Relaxed structures from a DFT study of gaseous RhH(CO)4; name: tetracarbonylhydridorhodium

They can include metastable forms and fragments. An ion may have rearranged or come apart. Learned potentials proposed many of the starting structures.

The cation of RhH(CO)4 (4 C, 1 H, 4 O and 1 Rh atoms, charge +1, doublet), relaxed in ωB97X-D3(BJ):
10
pbc="F F F"
Rh 0.278 -0.038 0.292
H 1.759 0.28 -0.064
C -0.175 0.425 -1.651
O -0.351 0.692 -2.723
C -1.662 -0.505 0.939
O -2.696 -0.753 1.284
C 0.321 1.842 0.965
O 0.388 2.905 1.307
C 0.879 -1.91 -0.059
O 1.258 -2.938 -0.289

The anion of RhH(CO)4 (4 C, 1 H, 4 O and 1 Rh atoms, charge -1, doublet), relaxed in ωB97X-D3(BJ):
10
pbc="F F F"
Rh -0.313 0.054 0.097
H 2.26 -0.697 0.546
C -0.771 -0.136 -1.744
O -1.031 -0.264 -2.856
C -2.072 -0.136 0.872
O -3.125 -0.22 1.337
C 0.483 1.239 1.348
O 0.994 1.929 2.118
C 1.559 -0.666 -0.336
O 2.016 -1.102 -1.38
